Relaxed surfaces of Ca3Ga7Au4 (Immm)

Miller indices refer to the conventional cell with roughly a = 4.4 Å, b = 9.9 Å, c = 12.9 Å. A slab's termination, or an adsorbate's site, needn't be the most stable one. Unless it was free, the lattice is the bulk crystal's, which may come from another functional.

A (123) slab (12 Au, 9 Ca and 21 Ga atoms), relaxed in r2SCAN:
42
Lattice="8.3506 0 0 -3.1016 12.6104 0 0 0 21.7268" pbc="T T F"
Ga -0.828 5.492 7.566
Ga 3.727 9.52 7.747
Ga 1.258 10.037 7.919
Ca 6.353 2.485 8.096
Au -0.382 7.935 8.123
Ca 2.348 6.743 8.228
Au 1.837 1.479 8.32
Ca -1.762 10.855 8.347
Ga 3.309 3.585 8.377
Au 3.364 11.957 8.404
Ga 3.975 0.056 8.456
Au 5.143 5.297 8.554
Ga 5.379 7.887 8.622
Ga 0.724 3.784 8.957
Ga -0.111 0.515 9.832
Ga 0.603 8.851 10.332
Ca -0.802 5.979 10.609
Ga 5.612 0.923 10.74
Au 2.469 4.863 10.694
Au 0.707 11.372 10.8
Ga 5.049 3.821 10.863
Au -2.061 8.88 10.927
Ca 3.498 10.126 10.863
Au 7.629 2.778 11.033
Ga 4.486 6.719 10.986
Ca 2.549 1.663 11.118
Ga -1.958 11.401 11.395
Ga 1.858 7.127 11.895
Ga 1.024 3.857 12.77
Ga 1.618 12.365 13.105
Au 4.955 2.345 13.173
Ga 6.122 7.585 13.271
Au 3.632 8.295 13.322
Ga 6.789 4.056 13.35
Au -0.09 6.162 13.407
Ca 0.408 9.397 13.38
Ca 7.75 0.899 13.499
Ca 3.745 5.156 13.631
Au -0.972 12.316 13.604
Ga 5.738 10.215 13.808
Ga 3.269 10.732 13.98
Ga 2.575 2.149 14.161

A (123) slab with H added as an adsorbate (12 Au, 9 Ca, 21 Ga and 1 H atoms), relaxed in r2SCAN with the first 22 atoms held:
43
Lattice="8.3506 0 0 -3.1016 12.6104 0 0 0 21.7268" pbc="T T F"
Ga -0.828 5.492 6.316
Ga 3.727 9.52 6.497
Ga 1.258 10.037 6.669
Ca 6.353 2.485 6.846
Au -0.382 7.935 6.873
Ca 2.348 6.743 6.978
Au 1.837 1.479 7.07
Ga 3.309 3.585 7.127
Ca -1.762 10.855 7.097
Ga 3.975 0.056 7.206
Au 3.364 11.957 7.154
Au 5.143 5.297 7.304
Ga 5.379 7.887 7.372
Ga 0.724 3.784 7.707
Ga -0.111 0.515 8.582
Ga 0.603 8.851 9.082
Au 2.469 4.863 9.444
Ca -0.802 5.979 9.359
Ga 5.612 0.923 9.49
Ga 5.049 3.821 9.613
Ca 3.498 10.126 9.613
Au 0.707 11.372 9.55
Au -2.072 8.891 9.655
Au 7.633 2.792 9.765
Ga 4.497 6.682 9.792
Ca 2.523 1.679 9.913
Ga -1.927 11.396 10.18
Ga 1.83 7.086 10.667
Ga 0.983 3.899 11.463
Au 4.975 2.285 11.809
Ga 1.665 12.322 11.846
Ga 6.11 7.66 12.043
Ga 6.751 4.044 12.104
Au 3.599 8.239 12.077
Ca 0.421 9.41 12.137
Ca 7.767 0.881 12.229
Au -0.157 6.177 12.173
Au -0.917 12.38 12.4
Ca 3.721 5.066 12.485
Ga 5.772 10.268 12.573
Ga 3.296 10.67 12.751
Ga 2.534 2.245 12.877
H 2.877 3.244 14.1

A (123) slab with H added as an adsorbate (12 Au, 9 Ca, 21 Ga and 1 H atoms), relaxed in r2SCAN with the first 22 atoms held:
43
Lattice="8.3506 0 0 -3.1016 12.6104 0 0 0 21.7268" pbc="T T F"
Ga -0.828 5.492 6.316
Ga 3.727 9.52 6.497
Ga 1.258 10.037 6.669
Ca 6.353 2.485 6.846
Au -0.382 7.935 6.873
Ca 2.348 6.743 6.978
Au 1.837 1.479 7.07
Ga 3.309 3.585 7.127
Ca -1.762 10.855 7.097
Ga 3.975 0.056 7.206
Au 3.364 11.957 7.154
Au 5.143 5.297 7.304
Ga 5.379 7.887 7.372
Ga 0.724 3.784 7.707
Ga -0.111 0.515 8.582
Ga 0.603 8.851 9.082
Au 2.469 4.863 9.444
Ca -0.802 5.979 9.359
Ga 5.612 0.923 9.49
Ga 5.049 3.821 9.613
Ca 3.498 10.126 9.613
Au 0.707 11.372 9.55
Ga 4.51 6.708 9.712
Au -2.066 8.876 9.662
Au 7.632 2.761 9.808
Ca 2.556 1.667 9.861
Ga -1.948 11.42 10.103
Ga 1.949 7.173 10.611
Ga 1.015 3.793 11.521
Ga 1.585 12.36 11.778
Au 4.928 2.346 11.934
Ga 6.106 7.391 11.948
Ga 6.731 4.111 12.06
Au 0.027 6.13 12.126
Ca 0.445 9.359 12.141
Au 3.633 8.333 12.208
Ga 5.758 10.026 12.27
Au -1.031 12.246 12.35
Ca 7.703 0.881 12.38
Ca 3.674 5.155 12.389
Ga 3.225 10.768 12.841
Ga 2.557 2.074 12.918
H 3.914 11.763 13.928

A (123) slab with CO added as an adsorbate (12 Au, 1 C, 9 Ca, 21 Ga and 1 O atoms), relaxed in r2SCAN with the first 22 atoms held:
44
Lattice="8.3506 0 0 -3.1016 12.6104 0 0 0 21.7268" pbc="T T F"
Ga -0.828 5.492 6.316
Ga 3.727 9.52 6.497
Ga 1.258 10.037 6.669
Ca 6.353 2.485 6.846
Au -0.382 7.935 6.873
Ca 2.348 6.743 6.978
Au 1.837 1.479 7.07
Ga 3.309 3.585 7.127
Ca -1.762 10.855 7.097
Ga 3.975 0.056 7.206
Au 3.364 11.957 7.154
Au 5.143 5.297 7.304
Ga 5.379 7.887 7.372
Ga 0.724 3.784 7.707
Ga -0.111 0.515 8.582
Ga 0.603 8.851 9.082
Au 2.469 4.863 9.444
Ca -0.802 5.979 9.359
Ga 5.612 0.923 9.49
Ga 5.049 3.821 9.613
Ca 3.498 10.126 9.613
Au 0.707 11.372 9.55
Ga 4.494 6.701 9.737
Au -2.067 8.886 9.659
Au 7.651 2.783 9.77
Ca 2.552 1.67 9.886
Ga -1.952 11.394 10.16
Ga 1.846 7.108 10.655
Ga 1.016 3.872 11.509
Ga 1.597 12.365 11.835
Au 4.93 2.33 11.938
Ga 6.75 4.055 12.036
Ga 6.089 7.599 12.012
Au 3.597 8.3 12.08
Ca 0.381 9.4 12.125
Ca 7.724 0.901 12.245
Au -0.131 6.166 12.162
Ca 3.725 5.151 12.437
Au -1.004 12.331 12.378
Ga 5.704 10.217 12.551
Ga 3.23 10.724 12.749
Ga 2.554 2.153 12.954
C 2.32 5.014 14.607
O 1.662 4.95 15.526

A (123) slab (12 Au, 9 Ca and 21 Ga atoms), relaxed in HSE06+D4 with the first 22 atoms held:
42
Lattice="8.3506 0 0 -3.1016 12.6104 0 0 0 21.7268" pbc="T T F"
Ga -0.828 5.492 6.316
Ga 3.727 9.52 6.497
Ga 1.258 10.037 6.669
Ca 6.353 2.485 6.846
Au -0.382 7.935 6.873
Ca 2.348 6.743 6.978
Au 1.837 1.479 7.07
Ga 3.309 3.585 7.127
Ca -1.762 10.855 7.097
Ga 3.975 0.056 7.206
Au 3.364 11.957 7.154
Au 5.143 5.297 7.304
Ga 5.379 7.887 7.372
Ga 0.724 3.784 7.707
Ga -0.111 0.515 8.582
Ga 0.603 8.851 9.082
Au 2.469 4.863 9.444
Ca -0.802 5.979 9.359
Ga 5.612 0.923 9.49
Ga 5.049 3.821 9.613
Ca 3.498 10.126 9.613
Au 0.707 11.372 9.55
Ga 4.509 6.7 9.718
Au -2.083 8.87 9.693
Au 7.613 2.798 9.753
Ca 2.56 1.667 9.865
Ga -1.957 11.396 10.115
Ga 1.901 7.139 10.597
Ga 1.013 3.846 11.466
Ga 1.603 12.402 11.822
Au 4.953 2.375 11.914
Ga 6.732 4.143 12.039
Ga 6.104 7.443 11.984
Au -0.003 6.166 12.146
Au 3.647 8.292 12.083
Ca 0.403 9.383 12.105
Ca 7.735 0.923 12.19
Au -1.007 12.284 12.337
Ca 3.678 5.155 12.387
Ga 5.727 10.125 12.459
Ga 3.25 10.743 12.674
Ga 2.552 2.124 12.874

A (123) slab with H added as an adsorbate (12 Au, 9 Ca, 21 Ga and 1 H atoms), relaxed in HSE06+D4 with the first 22 atoms held:
43
Lattice="8.3506 0 0 -3.1016 12.6104 0 0 0 21.7268" pbc="T T F"
Ga -0.828 5.492 6.316
Ga 3.727 9.52 6.497
Ga 1.258 10.037 6.669
Ca 6.353 2.485 6.846
Au -0.382 7.935 6.873
Ca 2.348 6.743 6.978
Au 1.837 1.479 7.07
Ga 3.309 3.585 7.127
Ca -1.762 10.855 7.097
Ga 3.975 0.056 7.206
Au 3.364 11.957 7.154
Au 5.143 5.297 7.304
Ga 5.379 7.887 7.372
Ga 0.724 3.784 7.707
Ga -0.111 0.515 8.582
Ga 0.603 8.851 9.082
Au 2.469 4.863 9.444
Ca -0.802 5.979 9.359
Ga 5.612 0.923 9.49
Ga 5.049 3.821 9.613
Ca 3.498 10.126 9.613
Au 0.707 11.372 9.55
Au 7.587 2.802 9.745
Au -2.084 8.888 9.674
Ga 4.512 6.671 9.783
Ca 2.528 1.669 9.902
Ga -1.937 11.401 10.139
Ga 1.892 7.124 10.603
Ga 0.961 3.857 11.406
Au 4.981 2.319 11.794
Ga 1.64 12.365 11.844
Ga 6.102 7.453 11.96
Ga 6.695 4.147 12.087
Au -0.018 6.166 12.145
Au 3.635 8.266 12.076
Ca 0.411 9.384 12.109
Ca 7.761 0.913 12.186
Au -0.949 12.333 12.364
Ca 3.624 5.079 12.484
Ga 5.766 10.137 12.455
Ga 3.295 10.716 12.691
Ga 2.514 2.214 12.84
H 2.847 3.204 14.083

A (123) slab with CO added as an adsorbate (12 Au, 1 C, 9 Ca, 21 Ga and 1 O atoms), relaxed in HSE06+D4 with the first 22 atoms held:
44
Lattice="8.3506 0 0 -3.1016 12.6104 0 0 0 21.7268" pbc="T T F"
Ga -0.828 5.492 6.316
Ga 3.727 9.52 6.497
Ga 1.258 10.037 6.669
Ca 6.353 2.485 6.846
Au -0.382 7.935 6.873
Ca 2.348 6.743 6.978
Au 1.837 1.479 7.07
Ga 3.309 3.585 7.127
Ca -1.762 10.855 7.097
Ga 3.975 0.056 7.206
Au 3.364 11.957 7.154
Au 5.143 5.297 7.304
Ga 5.379 7.887 7.372
Ga 0.724 3.784 7.707
Ga -0.111 0.515 8.582
Ga 0.603 8.851 9.082
Au 2.469 4.863 9.444
Ca -0.802 5.979 9.359
Ga 5.612 0.923 9.49
Ga 5.049 3.821 9.613
Ca 3.498 10.126 9.613
Au 0.707 11.372 9.55
Ga 4.511 6.692 9.714
Au -2.082 8.88 9.688
Au 7.606 2.801 9.753
Ca 2.563 1.666 9.873
Ga -1.955 11.402 10.12
Ga 1.909 7.147 10.593
Ga 0.999 3.832 11.457
Ga 1.577 12.409 11.83
Au 4.948 2.376 11.911
Ga 6.717 4.161 12.046
Ga 6.096 7.428 11.957
Au 0.01 6.164 12.136
Au 3.648 8.315 12.081
Ca 0.392 9.381 12.104
Ca 7.733 0.933 12.188
Ca 3.655 5.157 12.407
Au -1.028 12.267 12.363
Ga 5.724 10.116 12.454
Ga 3.242 10.766 12.676
Ga 2.556 2.103 12.897
C 2.256 4.994 14.594
O 1.591 4.922 15.5
